Relaxed structures from a DFT study of interstitial H near the interface of amorphous ZrO2 on amorphous Al2O3

They can include metastable forms and reference structures, such as a clean host or a free molecule. Learned potentials proposed many of the starting structures, and made any amorphous part.

A periodic cell (Al52HO158Zr40, charge -1), relaxed in r2SCAN:
251
Lattice="11 0 0 0 11 0 0 0 23.5601" pbc="T T T"
O 0.692 4.506 0.131
Al 3.259 7.133 0.084
Zr 0.008 6.557 0.158
Zr 4.615 2.259 0.429
Zr 1.097 9.464 0.387
O 9.595 3.09 0.511
O 3.709 5.408 0.544
O 7.067 7.242 0.522
O 2.298 0.146 0.567
Zr 8.117 1.779 0.815
Zr 4.467 9.978 1.034
O 10.083 8.282 1.056
Zr 8.025 8.91 1.081
O 1.653 7.546 1.254
O 4.367 7.772 1.406
O 8.595 10.923 1.389
O 7.428 4.975 1.607
O 0.84 1.938 1.659
O 6.294 9.816 1.768
Zr 5.345 5.791 1.877
O 4.319 1.077 1.989
O 4.995 3.669 1.992
O 10.225 5.859 2.112
Zr 10.991 3.804 2.161
O 0.763 9.797 2.393
O 6.939 1.604 2.553
O 3.329 9.871 2.703
Zr 2.082 0.597 2.769
O 1.605 4.296 3.085
Zr 10.646 8.023 3.065
O 8.477 8.936 3.128
Zr 2.979 7.934 3.27
Zr 8.267 5.327 3.433
O 3.935 6.145 3.37
O 6.629 6.694 3.379
Zr 7.383 10.786 3.469
Zr 5.185 2.386 3.595
O 9.481 3.581 3.566
O 1.27 7.027 3.894
O 3.316 1.566 4.135
O 9.069 0.691 4.194
O 6.932 3.895 4.218
O 9.393 6.944 4.393
O 0.976 0.744 4.457
O 6.048 9.567 4.49
Zr 2.647 5.01 4.615
O 4.394 3.923 4.671
Zr 7.447 7.949 4.891
Zr 8.368 2.47 5.026
O 10.926 8.935 4.954
O 6.511 1.386 5.086
O 3.43 8.412 5.161
Zr 10.418 10.802 5.532
O 1.84 3.409 5.672
O 7.543 5.955 5.67
O 8.498 9.62 5.677
Zr 2.334 1.41 5.984
Zr 5.808 4.777 5.968
Zr 10.892 7.13 6.089
O 1.603 5.932 6.179
Zr 4.756 9.47 6.218
O 10.046 1.929 6.263
O 10.21 5.126 6.271
O 4.133 0.456 6.383
O 4.151 5.925 6.451
O 7.732 3.433 6.707
O 6.499 8.304 6.681
O 1.307 10.841 6.753
O 4.923 3.264 7.145
Zr 0.76 4.135 7.245
O 1.097 8.109 7.444
Zr 5.8 1.445 7.501
Zr 8.508 5.209 7.531
O 7.819 0.814 7.638
O 9.415 7.252 7.645
Zr 7.815 9.71 7.596
O 9.954 10.449 7.593
Zr 2.873 6.952 7.707
O 1.54 2.29 7.929
O 6.446 5.338 7.93
O 5.828 10.371 7.914
O 3.741 8.776 7.993
Zr 9.611 1.593 8.257
O 10.029 3.722 8.434
Zr 0.82 9.886 8.476
O 1.431 5.542 8.562
Zr 5.125 4.258 9.005
O 4.105 1.141 9.066
O 6.232 2.493 9.221
O 4.121 6.111 9.412
O 0.039 0.713 9.534
O 3.186 3.755 9.501
O 8.425 9.194 9.46
O 8.602 5.554 9.57
Zr 4.42 10.103 9.713
Zr 2.277 1.858 9.835
O 2.243 10.442 9.845
Zr 9.52 7.405 9.898
O 0.081 8.718 10.044
O 8.981 2.139 10.126
O 5.814 8.537 10.245
O 2.283 7.407 10.268
O 6.204 0.04 10.424
Zr 2.148 5.342 10.455
Zr 9.609 4.024 10.625
O 0.902 3.673 10.654
Zr 5.437 1.821 11.026
O 5.566 4.072 11.027
O 10.683 6.021 11.093
Zr 4.52 7.228 11.107
H 4.156 0.226 11.247
Zr 7.384 9.608 11.191
Zr 10.238 0.826 11.471
O 3.689 9.01 11.549
O 3.544 2.287 11.581
O 8.524 7.813 11.606
Zr 1.583 8.942 11.576
O 1.304 1.397 11.772
O 8.321 0.274 11.982
O 8.256 4.439 12.142
O 3.244 5.92 12.207
O 6.212 6.521 12.207
O 10.202 2.729 12.263
Al 6.525 4.768 12.259
O 10.973 10.076 12.325
Al 0.906 3.168 12.394
O 6.48 2.069 12.824
Al 2.771 1.28 12.887
Al 10.788 6.266 12.867
O 1.139 7.449 13.03
Al 7.577 7.322 13.11
O 0.697 4.781 13.234
O 6.984 9.074 13.16
O 2.126 10.505 13.431
Al 8.137 1.342 13.477
O 4.286 0.65 13.726
O 2.113 2.833 13.672
O 9.121 6.29 13.694
Al 2.739 6.597 13.812
O 9.86 0.763 13.866
O 6.612 4.58 14.034
Al 8.405 4.544 14.132
Al 0.343 10.677 14.087
O 3.536 8.193 14.188
Al 5.649 1.558 14.319
O 8.645 2.815 14.447
Al 3.602 10.035 14.408
O 7.035 0.478 14.684
O 4.382 5.861 14.658
Al 6.864 9.707 14.812
Al 1.499 4.085 14.877
O 6.776 7.288 14.903
Al 10.219 2.107 15.112
O 0.821 1.151 15.198
Al 4.911 7.531 15.185
Al 5.394 4.603 15.292
O 1.946 5.829 15.266
O 5.202 9.499 15.428
O 10.8 9.613 15.396
O 5.216 2.79 15.542
O 10.81 3.823 15.517
O 8.211 9.174 15.825
O 3.136 10.863 15.931
O 8.411 5.194 15.969
Al 8.184 7.303 16.082
Al 2.197 1.355 16.241
O 2.387 3.213 16.209
O 9.957 7.069 16.397
O 9.584 1.21 16.501
Al 9.308 10.409 16.543
Al 10.221 5.182 16.619
Al 0.04 8.441 16.687
O 4.309 7.346 16.851
Al 2.253 6.243 17.002
O 5.825 4.87 17.055
Al 4.354 10.319 17.175
Al 5.483 2.406 17.326
O 1.612 7.911 17.339
O 5.308 0.734 17.532
O 7.226 2.844 17.537
Al 7.617 4.65 17.499
O 0.7 5.495 17.546
O 7.335 7.15 17.669
Al 8.472 1.637 17.757
O 10.333 9.685 17.818
O 8.005 10.954 17.821
O 2.48 1.546 17.952
Al 2.514 3.389 17.991
Al 5.596 7.617 17.998
O 9.56 4.368 18.119
O 3.169 5.184 18.113
O 5.516 9.336 18.196
O 2.956 10.069 18.369
O 4.387 3.164 18.595
Al 4.888 4.976 18.643
Al 2.122 8.655 18.868
Al 6.855 10.235 18.898
O 1.131 3.534 19.151
Al 0.117 5.038 19.221
O 7.578 5.106 19.242
O 9.101 2.046 19.324
Al 2.664 0.495 19.443
O 5.301 6.582 19.364
Al 10.668 10.366 19.422
Al 7.976 6.95 19.452
O 0.832 0.621 19.737
O 9.708 6.851 19.654
O 7.624 8.834 19.699
Al 8.778 3.83 19.772
O 0.668 8.978 19.838
O 1.097 6.231 20.166
O 3.033 7.91 20.152
O 6.669 0.411 20.284
Al 0.965 2.289 20.395
O 2.718 1.986 20.483
O 5.314 4.432 20.462
Al 3.946 3.204 20.583
Al 10.983 7.545 20.596
O 9.424 10.771 20.577
Al 8.231 1.267 20.716
O 10.213 4.24 20.742
O 3.725 10.619 20.747
O 7.795 3.034 21.046
Al 2.669 6.302 20.996
Al 5.69 6.077 21.187
O 7.243 6.943 21.181
O 2.948 4.519 21.339
Al 5.243 0.28 21.448
Al 7.217 8.682 21.411
Al 3.937 8.864 21.383
O 5.035 2.217 21.593
O 5.632 9.354 21.71
Al 6.345 3.459 21.848
O 4.293 6.948 21.935
O 0.407 2.402 22.095
O 0.022 8.062 22.297
Al 9.487 10.614 22.333
O 8.429 1.004 22.483
Al 10.306 3.85 22.55
O 6.344 5.066 22.609
O 1.921 6.35 22.647
O 8.366 9.278 22.602
O 9.375 5.497 22.948
O 3.08 8.922 23.033
Al 2.456 4.545 23.11
O 0.029 10.951 23.072
O 5.078 0.353 23.225
O 2.73 2.773 23.431
Al 1.239 1.527 23.49
O 6.561 2.698 23.498
Al 7.713 5.697 23.537

A periodic cell (Al52HO158Zr40, charge -1), relaxed in r2SCAN:
251
Lattice="11 0 0 0 11 0 0 0 23.5601" pbc="T T T"
O 0.693 4.513 0.134
Al 3.273 7.136 0.075
Zr 0.01 6.561 0.163
Zr 4.618 2.271 0.425
Zr 1.094 9.467 0.377
O 9.594 3.099 0.515
O 3.718 5.41 0.54
O 7.061 7.242 0.536
O 2.295 0.152 0.56
Zr 8.111 1.787 0.813
O 10.076 8.286 1.05
Zr 4.47 9.99 1.03
Zr 8.018 8.919 1.066
O 1.652 7.549 1.266
O 4.365 7.772 1.408
O 8.592 10.931 1.387
O 7.424 4.974 1.606
O 0.84 1.946 1.659
O 6.294 9.823 1.767
Zr 5.343 5.8 1.879
O 4.316 1.081 1.983
O 4.99 3.677 2.005
O 10.218 5.865 2.112
Zr 10.988 3.809 2.159
O 0.756 9.799 2.389
O 6.933 1.605 2.55
O 3.322 9.87 2.69
Zr 2.082 0.599 2.757
O 1.61 4.324 3.059
Zr 10.625 8.038 3.057
O 8.481 8.936 3.115
Zr 2.956 7.93 3.243
Zr 8.26 5.325 3.427
O 3.926 6.145 3.374
O 6.627 6.699 3.377
Zr 7.393 10.787 3.475
Zr 5.184 2.388 3.593
O 9.479 3.592 3.571
O 1.241 7.044 3.914
O 3.311 1.576 4.12
O 9.079 0.726 4.167
O 6.921 3.898 4.225
O 0.977 0.744 4.448
O 9.376 6.944 4.39
O 6.037 9.55 4.467
Zr 2.643 5 4.608
O 4.388 3.912 4.712
Zr 7.448 7.942 4.875
Zr 8.348 2.482 5.023
O 10.893 8.948 4.958
O 6.511 1.381 5.073
O 3.423 8.421 5.13
Zr 10.405 10.825 5.509
O 1.795 3.386 5.612
O 8.456 9.679 5.629
O 7.511 5.956 5.687
Zr 2.342 1.402 5.97
Zr 5.793 4.762 6.019
Zr 10.902 7.13 6.063
O 1.603 5.916 6.177
Zr 4.762 9.44 6.17
O 4.154 0.417 6.321
O 10.037 1.941 6.266
O 10.196 5.151 6.271
O 4.158 5.927 6.508
O 7.724 3.44 6.715
O 6.501 8.298 6.662
O 1.296 10.847 6.744
O 4.877 3.261 7.226
Zr 0.747 4.103 7.204
Zr 5.728 1.409 7.525
Zr 8.5 5.225 7.529
O 1.089 8.084 7.451
O 7.769 0.81 7.649
O 9.375 7.297 7.62
Zr 7.811 9.699 7.573
O 9.926 10.46 7.573
Zr 2.849 6.9 7.77
O 1.634 2.306 7.89
O 6.438 5.307 7.981
O 3.758 8.741 7.983
O 5.831 10.329 7.957
Zr 9.554 1.607 8.248
O 10.031 3.716 8.414
Zr 0.769 9.883 8.447
O 1.556 5.385 8.54
O 4.054 0.98 8.944
Zr 5.101 4.269 9.085
O 6.204 2.443 9.257
O 0.037 0.762 9.5
O 4.09 6.067 9.543
O 8.377 9.254 9.469
O 8.613 5.556 9.562
Zr 4.333 9.981 9.601
Zr 2.285 1.789 9.793
O 3.246 3.63 9.778
O 2.211 10.422 9.817
Zr 9.487 7.431 9.887
O 10.996 8.793 10.024
O 8.96 2.166 10.119
O 2.102 7.408 10.142
O 5.817 8.496 10.249
Zr 2.157 5.399 10.505
O 0.863 3.719 10.64
Zr 9.653 4.042 10.615
O 5.856 10.931 10.737
Zr 5.633 1.874 11.122
O 5.596 4.042 11.119
O 10.666 6.046 11.066
Zr 7.362 9.627 11.213
Zr 4.687 7.272 11.379
Zr 10.227 0.849 11.454
O 3.72 1.607 11.471
Zr 1.537 8.909 11.522
O 3.629 9.071 11.459
O 8.567 7.857 11.595
O 1.324 1.437 11.743
O 8.244 0.378 11.925
O 6.442 6.459 12.124
O 8.332 4.378 12.174
O 3.183 6.046 12.234
O 10.227 2.709 12.275
Al 6.626 4.73 12.305
O 10.961 10.111 12.291
Al 0.925 3.174 12.359
Al 10.765 6.254 12.839
Al 2.755 1.212 12.927
O 6.487 2.122 12.953
O 1.058 7.472 12.998
Al 7.664 7.336 13.137
O 0.713 4.785 13.199
H 5.005 7.889 13.211
O 7.197 9.116 13.183
O 2.101 10.513 13.43
Al 8.129 1.329 13.53
O 2.236 2.891 13.558
O 9.15 6.277 13.693
O 4.256 0.631 13.827
Al 2.62 6.666 13.85
O 9.83 0.732 13.874
O 6.658 4.607 14.076
Al 0.329 10.672 14.065
Al 8.448 4.539 14.189
Al 5.629 1.517 14.409
O 8.66 2.803 14.483
O 3.177 8.231 14.488
Al 3.524 10.009 14.477
O 4.357 5.84 14.623
O 7.033 0.447 14.721
Al 1.534 4.082 14.841
Al 6.876 9.658 14.834
O 6.841 7.323 14.892
Al 4.852 7.562 15.021
O 0.858 1.203 15.108
Al 10.237 2.113 15.101
Al 5.396 4.627 15.299
O 1.913 5.812 15.268
O 5.175 9.47 15.352
O 10.815 9.645 15.407
O 10.835 3.833 15.488
O 5.229 2.801 15.582
O 8.223 9.189 15.886
O 8.459 5.195 15.985
O 3.099 10.86 15.987
Al 8.213 7.325 16.096
Al 2.186 1.364 16.245
O 2.395 3.204 16.182
O 9.989 7.087 16.392
O 9.655 1.226 16.523
Al 10.273 5.199 16.618
Al 9.329 10.427 16.561
Al 0.071 8.459 16.687
O 4.312 7.3 16.78
Al 2.328 6.285 16.976
O 5.849 4.879 17.062
Al 4.331 10.327 17.202
Al 5.514 2.409 17.352
O 1.63 7.928 17.36
O 5.33 0.724 17.543
Al 7.637 4.679 17.507
O 0.749 5.513 17.545
O 7.258 2.86 17.553
O 7.351 7.133 17.663
Al 8.524 1.671 17.763
O 10.36 9.698 17.827
O 8.032 10.996 17.829
Al 5.591 7.591 17.925
O 2.471 1.563 17.956
Al 2.521 3.408 17.971
O 9.602 4.395 18.132
O 3.193 5.18 18.097
O 5.525 9.317 18.135
O 2.963 10.084 18.407
O 4.4 3.161 18.602
Al 4.902 4.98 18.64
Al 2.119 8.667 18.888
Al 6.836 10.264 18.853
O 1.152 3.548 19.15
Al 0.148 5.051 19.208
O 9.136 2.068 19.339
O 7.6 5.121 19.253
O 5.308 6.597 19.338
Al 7.972 6.977 19.446
Al 10.671 10.379 19.432
Al 2.656 0.516 19.46
O 0.829 0.641 19.747
O 9.7 6.899 19.668
O 7.608 8.866 19.671
Al 8.802 3.852 19.78
O 0.676 9.001 19.866
O 1.098 6.249 20.173
O 3.039 7.92 20.163
O 6.665 0.427 20.27
Al 0.961 2.311 20.398
O 2.716 2.001 20.497
O 5.316 4.45 20.456
Al 3.947 3.218 20.577
Al 10.983 7.563 20.606
O 9.423 10.784 20.581
Al 8.232 1.279 20.708
O 10.237 4.255 20.75
O 3.724 10.638 20.763
O 7.803 3.047 21.043
Al 2.671 6.313 20.999
Al 5.696 6.098 21.171
O 7.239 6.977 21.171
O 2.952 4.531 21.34
Al 5.248 0.298 21.447
Al 7.217 8.717 21.383
Al 3.94 8.881 21.386
O 5.039 2.235 21.592
O 5.633 9.375 21.716
Al 6.351 3.477 21.841
O 4.301 6.958 21.936
O 0.405 2.41 22.101
O 0.039 8.075 22.311
Al 9.482 10.63 22.335
O 8.416 1.014 22.481
Al 10.309 3.858 22.553
O 6.355 5.085 22.594
O 8.364 9.287 22.593
O 1.926 6.356 22.653
O 9.376 5.508 22.951
O 3.083 8.928 23.038
Al 2.458 4.551 23.11
O 0.022 10.96 23.078
O 5.087 0.371 23.227
O 2.73 2.781 23.434
Al 1.239 1.535 23.488
O 6.561 2.722 23.499
Al 7.713 5.706 23.538

A periodic cell (Al52HO158Zr40, charge +1), relaxed in HSE06:
251
Lattice="11 0 0 0 11 0 0 0 23.5601" pbc="T T T"
Al 3.295 7.13 0.077
O 0.708 4.507 0.157
Zr 0.028 6.552 0.167
Zr 4.62 2.236 0.426
Zr 1.11 9.465 0.386
O 9.608 3.083 0.525
O 7.118 7.245 0.496
O 2.299 0.151 0.586
O 3.742 5.408 0.554
Zr 8.121 1.801 0.801
Zr 8.058 8.884 1.044
Zr 4.484 9.976 1.038
O 10.105 8.273 1.061
O 1.658 7.559 1.274
O 4.379 7.757 1.423
O 8.566 10.944 1.423
O 7.43 4.982 1.591
O 0.858 1.94 1.684
O 6.319 9.782 1.722
Zr 5.347 5.764 1.891
O 4.363 1.06 1.997
O 5 3.657 2.009
O 10.225 5.845 2.115
Zr 0.011 3.804 2.166
O 0.763 9.811 2.384
O 6.985 1.638 2.611
O 3.33 9.856 2.691
Zr 2.084 0.579 2.764
O 1.605 4.306 3.111
Zr 10.675 8.047 3.063
O 8.518 8.938 3.104
Zr 2.993 7.911 3.221
Zr 7.453 10.779 3.346
Zr 8.306 5.346 3.376
O 3.947 6.124 3.37
O 6.681 6.694 3.38
Zr 5.183 2.388 3.597
O 9.495 3.589 3.567
O 1.286 7.061 3.899
O 3.302 1.584 4.118
O 6.979 3.953 4.224
O 9.025 0.683 4.275
O 9.422 6.958 4.393
O 0.994 0.723 4.477
O 6.142 9.637 4.461
Zr 2.681 4.987 4.606
O 4.433 3.919 4.699
Zr 7.502 7.959 4.87
Zr 8.366 2.504 5.022
O 10.967 8.96 4.955
O 3.517 8.402 5.106
O 6.446 1.547 5.214
Zr 10.431 10.811 5.543
O 1.848 3.415 5.688
O 7.547 6.016 5.739
O 8.593 9.545 5.717
Zr 2.34 1.417 5.962
Zr 5.875 4.761 5.976
Zr 10.926 7.168 6.081
Zr 4.815 9.486 6.094
O 1.636 5.946 6.162
O 4.153 0.44 6.324
O 10.055 1.949 6.275
O 10.25 5.191 6.317
O 4.197 5.913 6.445
O 6.516 8.369 6.64
O 7.767 3.495 6.697
O 1.309 10.885 6.802
O 4.912 3.285 7.189
Zr 0.788 4.162 7.244
Zr 5.807 1.461 7.386
O 1.148 8.118 7.445
Zr 8.536 5.264 7.534
O 7.832 0.823 7.622
Zr 2.929 6.924 7.618
Zr 7.85 9.724 7.573
O 9.963 10.474 7.612
O 9.457 7.3 7.688
O 1.597 2.345 7.941
O 3.811 8.759 7.904
O 5.851 10.408 7.923
O 6.464 5.301 7.976
Zr 9.619 1.621 8.244
O 10.061 3.749 8.434
Zr 0.788 9.882 8.469
O 1.592 5.532 8.556
O 4.054 1.06 8.949
Zr 5.148 4.226 9.012
O 6.222 2.43 9.209
O 4.132 6.077 9.431
Zr 4.358 10.088 9.415
O 0.058 0.745 9.539
O 8.384 9.255 9.478
O 8.634 5.596 9.568
Zr 2.276 1.806 9.801
O 3.25 3.68 9.762
O 2.268 10.428 9.802
Zr 9.497 7.449 9.912
O 9.005 2.179 10.117
O 0.107 8.71 10.072
O 5.76 8.526 10.172
O 2.44 7.517 10.396
Zr 2.182 5.358 10.478
Zr 9.638 4.074 10.616
O 0.891 3.749 10.657
O 5.769 10.921 10.786
Zr 5.595 1.9 11.069
O 5.616 4.056 11.052
O 10.674 6.078 11.094
Zr 4.552 7.227 11.057
Zr 7.32 9.637 11.188
Zr 10.206 0.898 11.465
O 3.692 1.659 11.491
O 8.472 7.878 11.597
Zr 1.519 8.974 11.64
O 3.745 9.222 11.566
O 1.296 1.449 11.769
O 8.235 0.346 11.904
O 8.274 4.463 12.123
H 4.302 9.831 12.066
O 3.285 5.915 12.2
O 6.208 6.551 12.177
O 10.209 2.771 12.252
Al 6.558 4.812 12.268
O 10.934 10.118 12.302
Al 0.913 3.205 12.38
Al 2.724 1.24 12.943
O 6.447 2.098 12.901
Al 10.789 6.282 12.872
O 1.138 7.476 13.016
Al 7.571 7.354 13.112
O 6.938 9.104 13.139
O 0.714 4.807 13.227
O 2.096 10.465 13.42
Al 8.096 1.348 13.497
O 2.213 2.899 13.58
O 9.12 6.319 13.675
O 4.238 0.598 13.812
O 9.82 0.777 13.822
Al 2.79 6.571 13.817
O 6.636 4.64 14.029
Al 8.421 4.57 14.139
O 3.551 8.198 14.146
Al 0.295 10.694 14.076
Al 5.609 1.524 14.384
O 8.633 2.831 14.43
Al 3.546 10.012 14.503
O 7.017 0.459 14.681
O 4.405 5.888 14.654
Al 6.842 9.687 14.826
Al 1.512 4.085 14.868
O 6.785 7.345 14.891
O 0.83 1.197 15.098
Al 10.198 2.132 15.086
Al 4.916 7.553 15.199
Al 5.416 4.627 15.29
O 1.968 5.824 15.259
O 5.172 9.501 15.442
O 10.793 9.643 15.397
O 5.21 2.831 15.521
O 10.803 3.843 15.481
O 8.212 9.187 15.824
O 8.415 5.219 15.965
O 3.031 10.802 15.988
Al 8.191 7.321 16.093
O 2.356 3.183 16.196
Al 2.148 1.338 16.26
O 9.964 7.09 16.389
O 9.587 1.22 16.479
Al 10.216 5.192 16.618
Al 9.299 10.421 16.55
Al 0.041 8.464 16.693
O 4.334 7.372 16.857
Al 2.228 6.242 17.004
O 5.833 4.875 17.051
Al 4.333 10.329 17.209
Al 5.476 2.443 17.305
O 1.612 7.919 17.343
O 5.262 0.772 17.402
O 7.224 2.852 17.515
Al 7.625 4.654 17.503
O 0.686 5.501 17.545
Al 8.472 1.653 17.745
O 7.343 7.161 17.675
O 10.341 9.713 17.815
O 8.004 10.97 17.817
O 2.441 1.54 17.961
Al 2.508 3.383 17.987
Al 5.608 7.643 18.014
O 9.549 4.366 18.105
O 3.165 5.181 18.078
O 5.537 9.371 18.211
O 2.962 10.069 18.413
O 4.376 3.171 18.582
Al 4.877 4.986 18.629
Al 2.115 8.652 18.887
Al 6.902 10.219 18.922
O 1.133 3.548 19.151
Al 0.112 5.05 19.231
O 7.583 5.105 19.244
O 9.085 2.052 19.316
O 5.294 6.586 19.361
Al 10.671 10.378 19.428
Al 2.65 0.502 19.469
Al 7.994 6.935 19.459
O 9.727 6.814 19.666
O 7.66 8.822 19.707
O 0.828 0.63 19.771
Al 8.78 3.827 19.774
O 0.649 8.974 19.837
O 1.109 6.227 20.18
O 3.022 7.918 20.18
O 6.673 0.412 20.284
Al 0.967 2.312 20.404
O 2.72 2.001 20.481
O 5.311 4.432 20.451
Al 3.946 3.215 20.588
Al 10.991 7.536 20.607
O 9.42 10.787 20.572
Al 8.229 1.276 20.716
O 10.223 4.213 20.744
O 3.719 10.629 20.772
Al 2.674 6.306 21.017
O 7.798 3.033 21.053
Al 5.693 6.075 21.177
O 7.247 6.942 21.178
Al 5.245 0.277 21.448
O 2.959 4.525 21.36
Al 7.226 8.679 21.413
Al 3.941 8.875 21.391
O 5.032 2.224 21.608
O 5.642 9.357 21.698
Al 6.345 3.459 21.845
O 4.303 6.951 21.942
O 0.427 2.407 22.116
O 0.045 8.042 22.311
Al 9.503 10.629 22.32
O 8.442 1.013 22.493
Al 10.323 3.847 22.56
O 6.357 5.064 22.596
O 8.381 9.293 22.598
O 1.937 6.346 22.677
O 9.403 5.491 22.955
Al 2.475 4.545 23.127
O 3.103 8.927 23.059
O 0.034 10.938 23.085
O 5.069 0.347 23.227
Al 1.252 1.538 23.508
O 6.557 2.693 23.51
O 2.748 2.776 23.458
Al 7.73 5.692 23.512
